Relaxed structures: Fm-3m AgBr(111) on P-3m1 HfS2(0001)

6 cells of AgBr(111) on 8 of HfS2(0001), with [11-2] along [11-20]; the film is strained by +3.3% and +3.3% in the plane and −5.4% along its normal. The learned potential PET-MAD placed the film on the substrate, for up to three pairs of terminations. DFT then relaxed up to 6 Å on each side of the interface, with the rest of the substrate held and the rest of the film rigid, and the same atoms of each slab alone.

The interface (42 Ag, 42 Br, 32 Hf and 64 S atoms), relaxed in r2SCAN+rVV10:
180
Lattice="7.2596 0 0 0 12.5741 0 0 0 57.6" pbc="T T F"
S 1.813 1.04 7.279
S 5.443 1.04 7.279
S 3.628 4.183 7.279
S 7.258 4.183 7.279
S 1.813 7.327 7.279
S 5.443 7.327 7.279
S 3.628 10.47 7.279
S 7.258 10.47 7.279
Hf 1.81 3.13 8.715
Hf 5.439 3.13 8.715
Hf 3.624 6.273 8.715
Hf 7.254 6.273 8.715
Hf 1.81 9.417 8.715
Hf 5.439 9.417 8.715
Hf 3.624 12.56 8.715
Hf 7.254 12.56 8.715
S 3.626 2.088 10.149
S 7.256 2.088 10.149
S 1.812 5.232 10.149
S 5.441 5.232 10.149
S 3.626 8.375 10.149
S 7.256 8.375 10.149
S 1.812 11.519 10.149
S 5.441 11.519 10.149
S 1.815 1.048 13.16
S 5.445 1.048 13.16
S 0 4.191 13.16
S 3.63 4.191 13.16
S 1.815 7.335 13.16
S 5.445 7.335 13.16
S 0 10.478 13.16
S 3.63 10.478 13.16
Hf 0 0 14.596
Hf 3.63 0 14.596
Hf 1.815 3.143 14.596
Hf 5.445 3.143 14.596
Hf 0 6.287 14.596
Hf 3.63 6.287 14.596
Hf 1.815 9.431 14.596
Hf 5.445 9.431 14.596
S 0 2.096 16.032
S 3.63 2.096 16.032
S 1.815 5.239 16.032
S 5.445 5.239 16.032
S 0 8.383 16.032
S 3.63 8.383 16.032
S 1.815 11.526 16.032
S 5.445 11.526 16.032
S 1.815 1.048 19.046
S 5.445 1.048 19.046
S 0 4.191 19.046
S 3.63 4.191 19.046
S 1.815 7.335 19.046
S 5.445 7.335 19.046
S 0 10.478 19.046
S 3.63 10.478 19.046
Hf 0 0 20.481
Hf 3.63 0 20.481
Hf 1.815 3.143 20.481
Hf 5.445 3.143 20.481
Hf 0 6.287 20.481
Hf 3.63 6.287 20.481
Hf 1.815 9.431 20.481
Hf 5.445 9.431 20.481
S 0 2.096 21.917
S 3.63 2.096 21.917
S 1.815 5.239 21.917
S 5.445 5.239 21.917
S 0 8.383 21.917
S 3.63 8.383 21.917
S 1.815 11.526 21.917
S 5.445 11.526 21.917
S 1.756 1.026 24.896
S 5.388 1.051 24.916
S 3.58 4.17 24.921
S 7.194 4.184 24.927
S 1.758 7.299 24.914
S 5.392 7.321 24.923
S 3.579 10.455 24.892
S 7.204 10.471 24.897
Hf 1.753 3.114 26.328
Hf 3.584 6.263 26.344
Hf 1.751 9.411 26.312
Hf 3.583 12.546 26.318
Hf 5.398 3.137 26.387
Hf 7.191 6.28 26.373
Hf 5.402 9.434 26.354
Hf 7.196 12.565 26.352
S 3.544 2.052 27.794
S 7.21 2.085 27.785
S 1.773 5.218 27.802
S 5.38 5.231 27.811
S 3.569 8.39 27.78
S 7.211 8.376 27.781
S 1.758 11.513 27.784
S 5.387 11.518 27.783
Ag 2.356 9.349 29.911
Ag 2.483 1.068 30.145
Ag 2.276 5.206 30.347
Br 3.768 11.432 31.015
Br 7.245 1.008 31.074
Br 3.861 3.19 31.113
Br 7.021 5.258 31.106
Br 3.765 7.318 31.145
Br 7.25 9.493 31.112
Ag 1.129 3.161 32.469
Ag 1.135 7.323 32.501
Ag 1.218 11.531 32.601
Ag 4.879 0.998 32.695
Ag 4.88 9.427 32.743
Ag 4.827 5.243 32.873
Br 2.423 1.051 34.174
Br 2.346 5.21 34.194
Br 2.408 9.406 34.219
Br 6.056 3.099 34.286
Br 6.055 7.348 34.294
Br 6.034 11.521 34.271
Ag 7.254 1.035 35.807
Ag 3.624 3.131 35.807
Ag 7.254 5.227 35.807
Ag 3.624 7.322 35.807
Ag 7.254 9.418 35.807
Ag 3.624 11.514 35.807
Br 4.834 1.035 37.374
Br 1.204 3.131 37.374
Br 4.834 5.227 37.374
Br 1.204 7.322 37.374
Br 4.834 9.418 37.374
Br 1.204 11.514 37.374
Ag 2.414 1.035 38.941
Ag 6.044 3.131 38.941
Ag 2.414 5.227 38.941
Ag 6.044 7.322 38.941
Ag 2.414 9.418 38.941
Ag 6.044 11.514 38.941
Br 7.254 1.035 40.508
Br 3.624 3.131 40.508
Br 7.254 5.227 40.508
Br 3.624 7.322 40.508
Br 7.254 9.418 40.508
Br 3.624 11.514 40.508
Ag 4.834 1.035 42.075
Ag 1.204 3.131 42.075
Ag 4.834 5.227 42.075
Ag 1.204 7.322 42.075
Ag 4.834 9.418 42.075
Ag 1.204 11.514 42.075
Br 2.414 1.035 43.642
Br 6.044 3.131 43.642
Br 2.414 5.227 43.642
Br 6.044 7.322 43.642
Br 2.414 9.418 43.642
Br 6.044 11.514 43.642
Ag 7.254 1.035 45.209
Ag 3.624 3.131 45.209
Ag 7.254 5.227 45.209
Ag 3.624 7.322 45.209
Ag 7.254 9.418 45.209
Ag 3.624 11.514 45.209
Br 4.843 1.044 46.746
Br 4.843 5.235 46.746
Br 4.843 9.426 46.746
Br 1.211 3.143 46.83
Br 1.211 7.334 46.83
Br 1.211 11.525 46.83
Ag 5.973 3.133 48.381
Ag 5.973 7.325 48.381
Ag 5.973 11.516 48.381
Ag 2.556 1.044 48.561
Ag 2.556 5.236 48.561
Ag 2.556 9.427 48.561
Br 3.648 3.142 50.039
Br 3.648 7.333 50.039
Br 3.648 11.524 50.039
Ag 1.062 3.138 50.07
Ag 1.062 7.329 50.07
Ag 1.062 11.521 50.07
Br 6.728 1.042 50.292
Br 6.728 5.234 50.292
Br 6.728 9.425 50.292

The strained slab of Fm-3m AgBr(111) alone (42 Ag and 42 Br atoms), relaxed in r2SCAN+rVV10:
84
Lattice="7.2596 0 0 0 12.5741 0 0 0 33.6" pbc="T T F"
Br 4.507 11.562 6.895
Br 3.949 3.034 7.189
Ag 2.553 0.592 7.317
Br 0.075 1.27 7.32
Br 3.862 7.468 7.27
Ag 2.491 5.192 7.41
Br 7.138 5.319 7.368
Br 0.061 9.37 7.37
Ag 2.57 9.968 7.435
Ag 1.162 7.324 8.899
Ag 0.793 11.612 8.883
Ag 4.91 1.072 8.986
Ag 1.093 3.218 8.951
Ag 4.899 5.231 8.98
Ag 4.94 9.377 9.018
Br 2.369 0.991 10.542
Br 2.406 5.199 10.588
Br 2.383 9.423 10.573
Br 5.932 11.515 10.627
Br 5.989 3.116 10.655
Br 6.016 7.313 10.664
Ag 7.209 1.032 12.188
Ag 3.579 3.128 12.188
Ag 7.209 5.224 12.188
Ag 3.579 7.319 12.188
Ag 7.209 9.415 12.188
Ag 3.579 11.511 12.188
Br 4.789 1.032 13.755
Br 1.159 3.128 13.755
Br 4.789 5.224 13.755
Br 1.159 7.319 13.755
Br 4.789 9.415 13.755
Br 1.159 11.511 13.755
Ag 2.369 1.032 15.322
Ag 5.999 3.128 15.322
Ag 2.369 5.224 15.322
Ag 5.999 7.319 15.322
Ag 2.369 9.415 15.322
Ag 5.999 11.511 15.322
Br 7.209 1.032 16.889
Br 3.579 3.128 16.889
Br 7.209 5.224 16.889
Br 3.579 7.319 16.889
Br 7.209 9.415 16.889
Br 3.579 11.511 16.889
Ag 4.789 1.032 18.456
Ag 1.159 3.128 18.456
Ag 4.789 5.224 18.456
Ag 1.159 7.319 18.456
Ag 4.789 9.415 18.456
Ag 1.159 11.511 18.456
Br 2.369 1.032 20.023
Br 5.999 3.128 20.023
Br 2.369 5.224 20.023
Br 5.999 7.319 20.023
Br 2.369 9.415 20.023
Br 5.999 11.511 20.023
Ag 7.209 1.032 21.59
Ag 3.579 3.128 21.59
Ag 7.209 5.224 21.59
Ag 3.579 7.319 21.59
Ag 7.209 9.415 21.59
Ag 3.579 11.511 21.59
Br 4.798 1.041 23.126
Br 4.798 5.232 23.126
Br 4.798 9.424 23.126
Br 1.166 3.14 23.211
Br 1.166 7.331 23.211
Br 1.166 11.522 23.211
Ag 5.928 3.131 24.762
Ag 5.928 7.322 24.762
Ag 5.928 11.513 24.762
Ag 2.511 1.041 24.942
Ag 2.511 5.233 24.942
Ag 2.511 9.424 24.942
Br 3.603 3.139 26.419
Br 3.603 7.33 26.419
Br 3.603 11.521 26.419
Ag 1.017 3.135 26.451
Ag 1.017 7.326 26.451
Ag 1.017 11.518 26.451
Br 6.683 1.039 26.673
Br 6.683 5.231 26.673
Br 6.683 9.422 26.673

The interface (42 Ag, 42 Br, 32 Hf and 64 S atoms), relaxed in r2SCAN+rVV10:
180
Lattice="7.2596 0 0 0 12.5741 0 0 0 60.48" pbc="T T F"
S 1.813 1.04 7.587
S 5.443 1.04 7.587
S 3.628 4.183 7.587
S 7.258 4.183 7.587
S 1.813 7.327 7.587
S 5.443 7.327 7.587
S 3.628 10.47 7.587
S 7.258 10.47 7.587
Hf 1.81 3.13 9.023
Hf 5.439 3.13 9.023
Hf 3.624 6.273 9.023
Hf 7.254 6.273 9.023
Hf 1.81 9.417 9.023
Hf 5.439 9.417 9.023
Hf 3.624 12.56 9.023
Hf 7.254 12.56 9.023
S 3.626 2.088 10.457
S 7.256 2.088 10.457
S 1.812 5.232 10.457
S 5.441 5.232 10.457
S 3.626 8.375 10.457
S 7.256 8.375 10.457
S 1.812 11.519 10.457
S 5.441 11.519 10.457
S 1.815 1.048 13.468
S 5.445 1.048 13.468
S 0 4.191 13.468
S 3.63 4.191 13.468
S 1.815 7.335 13.468
S 5.445 7.335 13.468
S 0 10.478 13.468
S 3.63 10.478 13.468
Hf 0 0 14.904
Hf 3.63 0 14.904
Hf 1.815 3.143 14.904
Hf 5.445 3.143 14.904
Hf 0 6.287 14.904
Hf 3.63 6.287 14.904
Hf 1.815 9.431 14.904
Hf 5.445 9.431 14.904
S 0 2.096 16.34
S 3.63 2.096 16.34
S 1.815 5.239 16.34
S 5.445 5.239 16.34
S 0 8.383 16.34
S 3.63 8.383 16.34
S 1.815 11.526 16.34
S 5.445 11.526 16.34
S 1.815 1.048 19.353
S 5.445 1.048 19.353
S 0 4.191 19.353
S 3.63 4.191 19.353
S 1.815 7.335 19.353
S 5.445 7.335 19.353
S 0 10.478 19.353
S 3.63 10.478 19.353
Hf 0 0 20.789
Hf 3.63 0 20.789
Hf 1.815 3.143 20.789
Hf 5.445 3.143 20.789
Hf 0 6.287 20.789
Hf 3.63 6.287 20.789
Hf 1.815 9.431 20.789
Hf 5.445 9.431 20.789
S 0 2.096 22.225
S 3.63 2.096 22.225
S 1.815 5.239 22.225
S 5.445 5.239 22.225
S 0 8.383 22.225
S 3.63 8.383 22.225
S 1.815 11.526 22.225
S 5.445 11.526 22.225
S 1.809 1.092 25.185
S 5.427 1.091 25.184
S 3.621 4.224 25.23
S 7.241 4.228 25.227
S 1.809 7.341 25.224
S 5.424 7.341 25.228
S 3.622 10.494 25.181
S 7.242 10.497 25.18
Hf 3.62 0.024 26.61
Hf 7.248 0.028 26.6
Hf 1.8 9.46 26.624
Hf 5.43 9.459 26.634
Hf 1.8 3.171 26.652
Hf 5.432 3.167 26.664
Hf 3.615 6.311 26.688
Hf 7.247 6.318 26.672
S 1.811 11.561 28.034
S 3.611 2.107 28.09
S 7.243 2.094 28.061
S 1.799 5.258 28.11
S 5.438 5.262 28.125
S 3.611 8.431 28.099
S 7.244 8.439 28.066
S 5.434 11.563 28.058
Br 0.82 7.226 31.111
Br 0.384 11.356 31.074
Br 0.827 3.204 31.159
Ag 1.652 0.923 32.162
Ag 1.823 9.47 32.34
Ag 2.033 5.322 32.493
Ag 6.007 7.62 32.619
Ag 5.999 3.459 32.685
Ag 5.72 11.669 32.755
Br 3.632 7.904 33.744
Br 3.359 12.039 33.777
Br 3.642 3.656 33.879
Br 6.988 1.281 34.324
Br 7.082 5.544 34.367
Br 7.078 9.686 34.387
Ag 4.533 1.381 35.676
Ag 1.033 3.39 35.666
Ag 4.57 5.625 35.699
Ag 1.119 7.608 35.708
Ag 4.566 9.78 35.692
Ag 1.051 11.815 35.719
Br 2.2 1.335 37.273
Br 5.83 3.431 37.273
Br 2.2 5.527 37.273
Br 5.83 7.622 37.273
Br 2.2 9.718 37.273
Br 5.83 11.813 37.273
Ag 7.04 1.335 38.84
Ag 3.41 3.431 38.84
Ag 7.04 5.527 38.84
Ag 3.41 7.622 38.84
Ag 7.04 9.718 38.84
Ag 3.41 11.813 38.84
Br 4.62 1.335 40.407
Br 0.991 3.431 40.407
Br 4.62 5.527 40.407
Br 0.991 7.622 40.407
Br 4.62 9.718 40.407
Br 0.991 11.813 40.407
Ag 2.2 1.335 41.974
Ag 5.83 3.431 41.974
Ag 2.2 5.527 41.974
Ag 5.83 7.622 41.974
Ag 2.2 9.718 41.974
Ag 5.83 11.813 41.974
Br 7.04 1.335 43.541
Br 3.41 3.431 43.541
Br 7.04 5.527 43.541
Br 3.41 7.622 43.541
Br 7.04 9.718 43.541
Br 3.41 11.813 43.541
Ag 4.62 1.335 45.108
Ag 0.991 3.431 45.108
Ag 4.62 5.527 45.108
Ag 0.991 7.622 45.108
Ag 4.62 9.718 45.108
Ag 0.991 11.813 45.108
Br 2.2 1.335 46.675
Br 5.83 3.431 46.675
Br 2.2 5.527 46.675
Br 5.83 7.622 46.675
Br 2.2 9.718 46.675
Br 5.83 11.813 46.675
Ag 6.933 1.336 48.293
Ag 3.495 3.431 48.271
Ag 6.933 5.527 48.293
Ag 3.495 7.623 48.271
Ag 6.933 9.718 48.293
Ag 3.495 11.814 48.271
Br 0.992 3.437 49.595
Br 0.992 7.628 49.595
Br 0.992 11.819 49.595
Br 4.485 1.341 50.18
Br 4.485 5.532 50.18
Br 4.485 9.723 50.18
Ag 2.087 1.334 51.302
Ag 2.087 5.525 51.302
Ag 2.087 9.717 51.302
Ag 6.169 3.448 51.529
Ag 6.169 7.639 51.529
Ag 6.169 11.831 51.529
Br 0.043 1.358 52.891
Br 0.043 5.549 52.891
Br 0.043 9.74 52.891

The strained slab of Fm-3m AgBr(111) alone (42 Ag and 42 Br atoms), relaxed in r2SCAN+rVV10:
84
Lattice="7.2596 0 0 0 12.5741 0 0 0 35.84" pbc="T T F"
Br 0.457 2.603 6.905
Br 0.45 6.795 6.907
Br 0.46 10.992 6.92
Ag 1.498 0.506 8.283
Ag 1.492 4.693 8.265
Ag 1.472 8.873 8.289
Ag 5.951 3.351 8.677
Ag 5.963 7.55 8.708
Ag 5.949 11.752 8.678
Br 3.554 3.712 9.798
Br 3.549 7.9 9.82
Br 3.566 12.11 9.817
Br 7.061 1.32 10.413
Br 7.046 5.495 10.412
Br 7.043 9.7 10.417
Ag 4.517 1.518 11.676
Ag 1.135 3.426 11.693
Ag 4.508 5.698 11.666
Ag 1.12 7.61 11.684
Ag 4.503 9.895 11.671
Ag 1.092 11.806 11.735
Br 2.201 1.368 13.317
Br 5.831 3.463 13.317
Br 2.201 5.559 13.317
Br 5.831 7.655 13.317
Br 2.201 9.75 13.317
Br 5.831 11.846 13.317
Ag 7.041 1.368 14.884
Ag 3.411 3.463 14.884
Ag 7.041 5.559 14.884
Ag 3.411 7.655 14.884
Ag 7.041 9.75 14.884
Ag 3.411 11.846 14.884
Br 4.621 1.368 16.451
Br 0.991 3.463 16.451
Br 4.621 5.559 16.451
Br 0.991 7.655 16.451
Br 4.621 9.75 16.451
Br 0.991 11.846 16.451
Ag 2.201 1.368 18.018
Ag 5.831 3.463 18.018
Ag 2.201 5.559 18.018
Ag 5.831 7.655 18.018
Ag 2.201 9.75 18.018
Ag 5.831 11.846 18.018
Br 7.041 1.368 19.585
Br 3.411 3.463 19.585
Br 7.041 5.559 19.585
Br 3.411 7.655 19.585
Br 7.041 9.75 19.585
Br 3.411 11.846 19.585
Ag 4.621 1.368 21.152
Ag 0.991 3.463 21.152
Ag 4.621 5.559 21.152
Ag 0.991 7.655 21.152
Ag 4.621 9.75 21.152
Ag 0.991 11.846 21.152
Br 2.201 1.368 22.719
Br 5.831 3.463 22.719
Br 2.201 5.559 22.719
Br 5.831 7.655 22.719
Br 2.201 9.75 22.719
Br 5.831 11.846 22.719
Ag 6.934 1.368 24.337
Ag 3.496 3.464 24.315
Ag 6.934 5.56 24.337
Ag 3.496 7.655 24.315
Ag 6.934 9.751 24.337
Ag 3.496 11.847 24.315
Br 0.993 3.469 25.639
Br 0.993 7.661 25.639
Br 0.993 11.852 25.639
Br 4.486 1.373 26.224
Br 4.486 5.565 26.224
Br 4.486 9.756 26.224
Ag 2.088 1.367 27.346
Ag 2.088 5.558 27.346
Ag 2.088 9.749 27.346
Ag 6.17 3.481 27.573
Ag 6.17 7.672 27.573
Ag 6.17 11.863 27.573
Br 0.044 1.39 28.935
Br 0.044 5.582 28.935
Br 0.044 9.773 28.935
